Relaxed structures from a DFT study of the etch step CCl4(g) → CCl (on 3 Si) + 3 Cl (each on 1 Si), with the surface's Si-Si parted (CCl4 breaking its C-Cl bond) on bare Si(100), with buckled dimers (p(2×2))

They can include metastable forms and reference structures, such as a clean host or a free molecule. Learned potentials proposed many of the starting structures, and made any amorphous part.

A slab (CCl4H16Si56), relaxed in r2SCAN+rVV10 with the first 32 atoms held:
77
Lattice="10.8715 0 0 0 10.8715 0 0 0 27.5" pbc="T T F"
H 0.814 0.797 6.007
H 6.227 0.815 6
H 1.92 1.904 6.007
H 7.338 1.927 6
H 3.515 3.532 6.007
H 8.969 3.509 6
H 4.622 4.638 6.007
H 10.08 4.62 6
H 6.25 6.233 6.007
H 0.791 6.251 6
H 7.356 7.339 6.007
H 1.903 7.362 6
H 3.533 8.945 6
H 8.951 8.968 6.007
H 4.644 10.056 6
H 10.057 10.074 6.007
Si 0 0 6.928
Si 5.436 0 6.928
Si 2.718 2.718 6.928
Si 8.154 2.718 6.928
Si 0 5.436 6.928
Si 5.436 5.436 6.928
Si 2.718 8.154 6.928
Si 8.154 8.154 6.928
Si 4.077 1.359 8.287
Si 9.513 1.359 8.287
Si 1.359 4.077 8.287
Si 6.795 4.077 8.287
Si 4.077 6.795 8.287
Si 9.513 6.795 8.287
Si 1.359 9.513 8.287
Si 6.795 9.513 8.287
Si 8.144 0.01 9.643
Si 5.481 2.672 9.641
Si 10.826 2.765 9.643
Si 2.71 5.444 9.646
Si 8.162 5.428 9.645
Si 0.047 8.107 9.641
Si 5.388 8.2 9.642
Si 2.726 10.863 9.646
Si 1.338 1.385 10.905
Si 4.102 4.053 10.904
Si 6.768 6.816 10.902
Si 9.536 9.49 10.898
Si 6.815 1.338 11.096
Si 9.493 4.101 11.098
Si 1.381 6.773 11.099
Si 4.052 9.532 11.098
Si 10.869 0.001 12.224
Si 2.72 2.72 12.235
Si 5.434 5.436 12.235
Si 8.151 8.157 12.222
Si 5.428 0.004 12.499
Si 8.148 2.726 12.499
Si 0.005 5.435 12.508
Si 2.719 8.148 12.509
Si 9.656 1.371 13.747
Si 9.506 6.937 13.75
Si 6.783 9.366 13.747
Si 4.092 1.516 13.765
Si 1.371 3.938 13.768
Si 6.636 4.062 13.765
Si 4.219 6.786 13.769
Si 1.216 9.516 13.752
Si 2.036 0.698 14.489
Si 7.449 6.121 14.485
Si 8.823 10.201 14.477
Si 3.415 4.742 14.562
Si 0.452 2.266 15.186
Si 5.01 3.142 15.249
Si 5.887 7.705 15.199
Si 10.395 8.628 15.162
Cl 1.14 6.989 17.189
Cl 1.855 4.219 17.716
Cl 3.91 6.28 17.711
C 2.227 5.904 18.144
Cl 1.972 6.163 19.867

A slab (CCl4H16Si56), relaxed in r2SCAN+rVV10 with the first 32 atoms held:
77
Lattice="10.8715 0 0 0 10.8715 0 0 0 27.5" pbc="T T F"
H 0.814 0.797 6.007
H 6.227 0.815 6
H 1.92 1.904 6.007
H 7.338 1.927 6
H 3.515 3.532 6.007
H 8.969 3.509 6
H 4.622 4.638 6.007
H 10.08 4.62 6
H 6.25 6.233 6.007
H 0.791 6.251 6
H 7.356 7.339 6.007
H 1.903 7.362 6
H 3.533 8.945 6
H 8.951 8.968 6.007
H 4.644 10.056 6
H 10.057 10.074 6.007
Si 0 0 6.928
Si 5.436 0 6.928
Si 2.718 2.718 6.928
Si 8.154 2.718 6.928
Si 0 5.436 6.928
Si 5.436 5.436 6.928
Si 2.718 8.154 6.928
Si 8.154 8.154 6.928
Si 4.077 1.359 8.287
Si 9.513 1.359 8.287
Si 1.359 4.077 8.287
Si 6.795 4.077 8.287
Si 4.077 6.795 8.287
Si 9.513 6.795 8.287
Si 1.359 9.513 8.287
Si 6.795 9.513 8.287
Si 8.144 0.008 9.643
Si 5.482 2.669 9.639
Si 10.827 2.765 9.647
Si 2.706 5.445 9.643
Si 8.162 5.428 9.646
Si 0.046 8.105 9.638
Si 5.391 8.201 9.647
Si 2.73 10.863 9.645
Si 1.34 1.379 10.906
Si 4.097 4.049 10.894
Si 6.777 6.821 10.909
Si 9.532 9.482 10.895
Si 6.815 1.336 11.097
Si 9.491 4.104 11.103
Si 1.378 6.774 11.097
Si 4.054 9.537 11.103
Si 2.718 2.722 12.233
Si 5.435 5.427 12.215
Si 8.152 8.16 12.239
Si 0.007 10.856 12.212
Si 5.435 0.004 12.513
Si 8.152 2.715 12.499
Si 10.864 5.452 12.514
Si 2.706 8.161 12.504
Si 9.669 1.335 13.71
Si 6.651 4.08 13.748
Si 4.215 6.786 13.734
Si 4.086 1.519 13.771
Si 1.345 3.931 13.761
Si 9.532 6.98 13.781
Si 6.798 9.363 13.754
Si 1.194 9.509 13.769
Si 2.022 0.696 14.478
Si 3.403 4.738 14.489
Si 7.473 6.141 14.467
Si 8.799 10.216 14.638
Si 0.439 2.254 15.182
Si 4.994 3.185 15.211
Si 5.881 7.68 15.174
Si 10.447 8.602 15.293
Cl 8.175 0.697 16.643
Cl 5.419 10.785 17.289
C 7.044 10.805 17.934
Cl 7.631 9.198 18.274
Cl 7.153 0.977 19.342

A slab (CCl4H16Si56), relaxed in r2SCAN+rVV10 with the first 32 atoms held:
77
Lattice="10.8715 0 0 0 10.8715 0 0 0 27.5" pbc="T T F"
H 0.814 0.797 6.007
H 6.227 0.815 6
H 1.92 1.904 6.007
H 7.338 1.927 6
H 3.515 3.532 6.007
H 8.969 3.509 6
H 4.622 4.638 6.007
H 10.08 4.62 6
H 6.25 6.233 6.007
H 0.791 6.251 6
H 7.356 7.339 6.007
H 1.903 7.362 6
H 3.533 8.945 6
H 8.951 8.968 6.007
H 4.644 10.056 6
H 10.057 10.074 6.007
Si 0 0 6.928
Si 5.436 0 6.928
Si 2.718 2.718 6.928
Si 8.154 2.718 6.928
Si 0 5.436 6.928
Si 5.436 5.436 6.928
Si 2.718 8.154 6.928
Si 8.154 8.154 6.928
Si 4.077 1.359 8.287
Si 9.513 1.359 8.287
Si 1.359 4.077 8.287
Si 6.795 4.077 8.287
Si 4.077 6.795 8.287
Si 9.513 6.795 8.287
Si 1.359 9.513 8.287
Si 6.795 9.513 8.287
Si 8.144 0.009 9.646
Si 5.481 2.673 9.642
Si 10.824 2.765 9.643
Si 2.709 5.444 9.647
Si 8.163 5.426 9.644
Si 0.048 8.105 9.639
Si 5.389 8.201 9.643
Si 2.728 10.862 9.644
Si 1.336 1.382 10.899
Si 4.1 4.053 10.907
Si 6.772 6.818 10.901
Si 9.539 9.486 10.896
Si 6.814 1.339 11.098
Si 9.49 4.101 11.101
Si 1.38 6.774 11.099
Si 4.053 9.535 11.101
Si 2.714 2.716 12.232
Si 5.437 5.439 12.231
Si 8.158 8.152 12.223
Si 0.003 10.867 12.221
Si 5.434 0.002 12.506
Si 8.151 2.719 12.505
Si 10.867 5.443 12.508
Si 2.711 8.158 12.509
Si 9.657 1.347 13.739
Si 6.804 9.367 13.743
Si 4.074 1.506 13.766
Si 1.353 3.934 13.76
Si 6.649 4.079 13.765
Si 4.219 6.799 13.759
Si 9.523 6.959 13.768
Si 1.195 9.504 13.767
Si 2.018 0.685 14.499
Si 3.415 4.737 14.493
Si 7.47 6.135 14.496
Si 8.842 10.181 14.539
Si 0.434 2.265 15.19
Si 4.987 3.167 15.214
Si 5.889 7.715 15.191
Si 10.433 8.593 15.258
Cl 8.894 1.28 17.373
Cl 6.847 10.067 17.392
C 7.628 0.486 18.361
Cl 6.419 1.679 18.835
Cl 8.372 10.639 19.792

A slab (CCl4H18Si56), relaxed in r2SCAN+rVV10 with the first 32 atoms held:
79
Lattice="10.8715 0 0 0 10.8715 0 0 0 27.5" pbc="T T F"
H 0.814 0.798 6.007
H 6.227 0.815 6
H 1.92 1.904 6.007
H 7.338 1.927 6
H 3.515 3.532 6.007
H 8.969 3.509 6
H 4.622 4.638 6.007
H 10.08 4.62 6
H 6.25 6.233 6.007
H 0.791 6.251 6
H 7.356 7.339 6.007
H 1.903 7.362 6
H 3.533 8.945 6
H 8.951 8.968 6.007
H 4.644 10.056 6
H 10.057 10.074 6.007
Si 0 0 6.928
Si 5.436 0 6.928
Si 2.718 2.718 6.928
Si 8.154 2.718 6.928
Si 0 5.436 6.928
Si 5.436 5.436 6.928
Si 2.718 8.154 6.928
Si 8.154 8.154 6.928
Si 4.077 1.359 8.287
Si 9.513 1.359 8.287
Si 1.359 4.077 8.287
Si 6.795 4.077 8.287
Si 4.077 6.795 8.287
Si 9.513 6.795 8.287
Si 1.359 9.513 8.287
Si 6.795 9.513 8.287
Si 2.72 0.005 9.643
Si 8.152 0.001 9.633
Si 5.476 2.681 9.634
Si 8.169 5.423 9.642
Si 2.689 5.457 9.645
Si 0.031 8.118 9.642
Si 5.409 8.178 9.647
Si 10.843 2.752 9.661
Si 4.076 4.057 10.889
Si 6.785 6.788 10.932
Si 9.52 9.485 10.921
Si 1.352 1.376 10.961
Si 6.832 1.344 11.056
Si 9.498 4.1 11.093
Si 1.354 6.792 11.101
Si 4.052 9.531 11.052
Si 10.843 0.003 12.248
Si 5.399 5.414 12.22
Si 8.17 8.124 12.25
Si 2.735 2.743 12.288
Si 5.462 10.843 12.42
Si 8.142 2.73 12.474
Si 10.865 5.442 12.519
Si 2.697 8.201 12.469
Si 9.635 1.37 13.721
Si 4.286 1.544 13.73
Si 6.542 3.998 13.698
Si 4.158 6.784 13.676
Si 6.863 9.43 13.688
Si 1.409 3.983 13.789
Si 9.408 6.838 13.798
Si 1.296 9.628 13.772
Si 2.129 0.872 14.507
C 5.221 2.936 14.499
Si 7.529 5.834 14.924
Si 5.936 7.657 14.938
Si 8.593 10.478 14.861
Si 2.93 5.348 15.043
Si 10.274 8.756 14.985
Si 0.43 2.307 15.144
Si 4.182 3.557 15.783
H 5.543 8.017 16.33
Cl 1.942 6.369 16.534
H 3.425 2.526 16.557
Cl 7.967 0.143 16.763
Cl 8.006 5.303 16.875
Cl 10.511 8.535 17.028

A slab (CCl4H16Si56), relaxed in r2SCAN+rVV10 with the first 32 atoms held:
77
Lattice="10.8715 0 0 0 10.8715 0 0 0 27.5" pbc="T T F"
H 0.814 0.798 6.007
H 6.227 0.815 6
H 1.92 1.904 6.007
H 7.338 1.927 6
H 3.515 3.532 6.007
H 8.969 3.509 6
H 4.622 4.638 6.007
H 10.08 4.62 6
H 6.25 6.233 6.007
H 0.791 6.251 6
H 7.356 7.339 6.007
H 1.903 7.362 6
H 3.533 8.945 6
H 8.951 8.968 6.007
H 4.644 10.056 6
H 10.057 10.074 6.007
Si 0 0 6.928
Si 5.436 0 6.928
Si 2.718 2.718 6.928
Si 8.154 2.718 6.928
Si 0 5.436 6.928
Si 5.436 5.436 6.928
Si 2.718 8.154 6.928
Si 8.154 8.154 6.928
Si 4.077 1.359 8.287
Si 9.513 1.359 8.287
Si 1.359 4.077 8.287
Si 6.795 4.077 8.287
Si 4.077 6.795 8.287
Si 9.513 6.795 8.287
Si 1.359 9.513 8.287
Si 6.795 9.513 8.287
Si 5.465 2.69 9.629
Si 8.158 5.424 9.645
Si 2.678 5.492 9.637
Si 0.029 8.136 9.644
Si 2.731 10.85 9.647
Si 8.174 10.867 9.641
Si 10.838 2.744 9.654
Si 5.412 8.159 9.651
Si 1.354 1.36 10.933
Si 4.073 4.104 10.86
Si 6.83 1.336 11.027
Si 6.781 6.779 10.962
Si 9.549 9.497 10.968
Si 9.485 4.093 11.079
Si 1.356 6.837 11.107
Si 4.047 9.475 11.071
Si 2.715 2.776 12.182
Si 5.395 5.4 12.265
Si 8.165 8.128 12.272
Si 0.053 10.867 12.311
Si 5.481 10.806 12.367
Si 8.108 2.728 12.459
Si 10.831 5.487 12.457
Si 2.705 8.178 12.574
Si 4.25 1.564 13.499
Si 9.539 1.303 13.684
Si 6.517 3.946 13.748
Si 1.395 4.062 13.656
Si 6.832 9.412 13.717
Si 4.118 6.668 13.787
Si 9.407 6.836 13.801
Si 1.377 9.691 13.918
C 5.162 2.864 14.437
Si 2.376 0.923 14.814
Si 0.469 2.282 14.807
Si 7.545 5.792 14.942
Si 5.945 7.587 14.913
Si 8.59 10.414 14.901
Si 10.317 8.727 15.017
Si 2.952 5.066 15.12
Si 3.961 2.972 15.768
Cl 1.933 6.084 16.61
Cl 8.017 0.134 16.8
Cl 8.088 5.269 16.876
Cl 10.539 8.431 17.05
